Relaxed crystal structures

ZnH2 (I-42d), relaxed in r2SCAN:
{"group": "I-42d", "cell": {"a": 4.482, "c": 7.144}, "sites": [["Zn", "4a", 0, 0, 0], ["H", "8d", 0.185, 0.25, 0.125]]}

KZnH3 (P212121), relaxed in r2SCAN:
{"group": "P2_12_12_1", "cell": {"a": 4.635, "b": 5.556, "c": 12.305}, "sites": [["K", "4a", 0.2617, 0.1911, 0.8613], ["Zn", "4a", 0.6913, 0.2945, 0.4269], ["H", "4a", 0.8244, 0.2126, 0.5487], ["H", "4a", 0.7433, 0.0949, 0.3351], ["H", "4a", 0.7485, 0.5748, 0.4041]]}

KZn2H5 (Pnma), relaxed in r2SCAN:
{"group": "Pnma", "cell": {"a": 12.912, "b": 7.724, "c": 4.644}, "sites": [["K", "4c", 0.4482, 0.75, 0.2759], ["Zn", "8d", 0.3129, 0.0397, 0.824], ["H", "8d", 0.2973, 0.0327, 0.1856], ["H", "4c", 0.3156, 0.25, 0.741], ["H", "8d", 0.4208, 0.9509, 0.7563]]}

KZnH3 (C2/c), relaxed in r2SCAN:
{"group": "C2/c", "cell": {"a": 13.146, "b": 7.585, "c": 11.267, "beta": 112.52}, "sites": [["K", "8f", 0.0871, 0.2396, 0.4994], ["K", "4c", 0.25, 0.25, 0], ["Zn", "8f", 0.1173, 0.4647, 0.2475], ["Zn", "4e", 0, 0.8181, 0.25], ["H", "8f", 0.1199, 0.4163, 0.1104], ["H", "8f", 0.2116, 0.4168, 0.3842], ["H", "8f", 0.1054, 0.6888, 0.2486], ["H", "8f", 0.0459, 0.9162, 0.3865], ["H", "4e", 0, 0.3711, 0.25]]}

K2Zn3H8 (P21/c), relaxed in r2SCAN:
{"group": "P2_1/c", "cell": {"a": 12.929, "b": 4.641, "c": 13.33, "beta": 98.93}, "sites": [["K", "4e", 0.1453, 0.7742, 0.4573], ["K", "4e", 0.4291, 0.2553, 0.11], ["Zn", "4e", 0.0331, 0.8176, 0.197], ["Zn", "4e", 0.2744, 0.8086, 0.2297], ["Zn", "4e", 0.3397, 0.3033, 0.3608], ["H", "4e", 0.0304, 0.1784, 0.2144], ["H", "4e", 0.1545, 0.7272, 0.2485], ["H", "4e", 0.9929, 0.7512, 0.0812], ["H", "4e", 0.2905, 0.1675, 0.2467], ["H", "4e", 0.3057, 0.7393, 0.1218], ["H", "4e", 0.346, 0.6648, 0.332], ["H", "4e", 0.2645, 0.2688, 0.4445], ["H", "4e", 0.4627, 0.239, 0.3947]]}

K2Zn3H8 (P4bm), relaxed in r2SCAN:
{"group": "P4bm", "cell": {"a": 8.179, "c": 5.27}, "sites": [["K", "4c", 0.3259, 0.8259, 0], ["Zn", "2a", 0, 0, 0.5047], ["Zn", "4c", 0.1302, 0.6302, 0.5069], ["H", "2b", 0.5, 0, 0.6543], ["H", "4c", 0.1245, 0.6245, 0.2064], ["H", "8d", 0.3058, 0.5755, 0.6402], ["H", "2a", 0, 0, 0.2021]]}

K2Zn3H8 (Pc), relaxed in r2SCAN:
{"group": "Pc", "cell": {"a": 5.29, "b": 9.401, "c": 7.602, "beta": 88.62}, "sites": [["K", "2a", 0.98, 0.5893, 0.325], ["K", "2a", -0.0241, 0.9207, 0.6768], ["Zn", "2a", 0.4547, 0.8267, 0.9753], ["Zn", "2a", 0.4846, 0.3584, 0.1542], ["Zn", "2a", 0.4638, 0.1398, 0.858], ["H", "2a", 0.6157, 0.2401, 1.0017], ["H", "2a", 0.6134, 0.2812, 0.337], ["H", "2a", 0.6449, 0.4972, 0.1125], ["H", "2a", 0.6146, 0.1858, 0.6677], ["H", "2a", 0.5963, 0.9826, 0.904], ["H", "2a", 0.1568, 0.827, -0.0118], ["H", "2a", 0.1837, 0.36, 0.1526], ["H", "2a", 0.1651, 0.143, 0.8629]]}

K2Zn3H8 (Pc), relaxed in r2SCAN:
{"group": "Pc", "cell": {"a": 5.563, "b": 7.573, "c": 9.019, "beta": 91.51}, "sites": [["K", "2a", 0.98, 0.5651, 0.304], ["K", "2a", 1.0478, 0.9759, 0.5765], ["Zn", "2a", 0.4461, 0.7124, -0.0628], ["Zn", "2a", 0.4601, 0.3795, 0.1037], ["Zn", "2a", 0.5566, 0.0947, 0.8696], ["H", "2a", 0.626, 0.227, 1.0236], ["H", "2a", 0.5647, 0.3699, 0.2803], ["H", "2a", 0.5942, 0.5716, 0.0563], ["H", "2a", 0.8065, 0.1109, 0.79], ["H", "2a", 0.5832, 0.9032, 0.9726], ["H", "2a", 0.1613, 0.7205, -0.0577], ["H", "2a", 0.176, 0.3653, 0.0858], ["H", "2a", 0.2947, 0.1294, 0.8045]]}
